Relaxed crystal structures

YbAgSb (Pnma), relaxed in PBE:
{"group": "Pnma", "cell": {"a": 7.586, "b": 4.565, "c": 8.584}, "sites": [["Yb", "4c", 0.0263, 0.25, 0.1963], ["Ag", "4c", 0.1425, 0.25, 0.566], ["Sb", "4c", 0.2522, 0.25, 0.8865]]}

CaPdTe (Pnma), relaxed in PBE:
{"group": "Pnma", "cell": {"a": 7.585, "b": 4.523, "c": 8.193}, "sites": [["Ca", "4c", 0.0192, 0.25, 0.2028], ["Pd", "4c", 0.1424, 0.25, 0.5666], ["Te", "4c", 0.2576, 0.25, 0.8892]]}
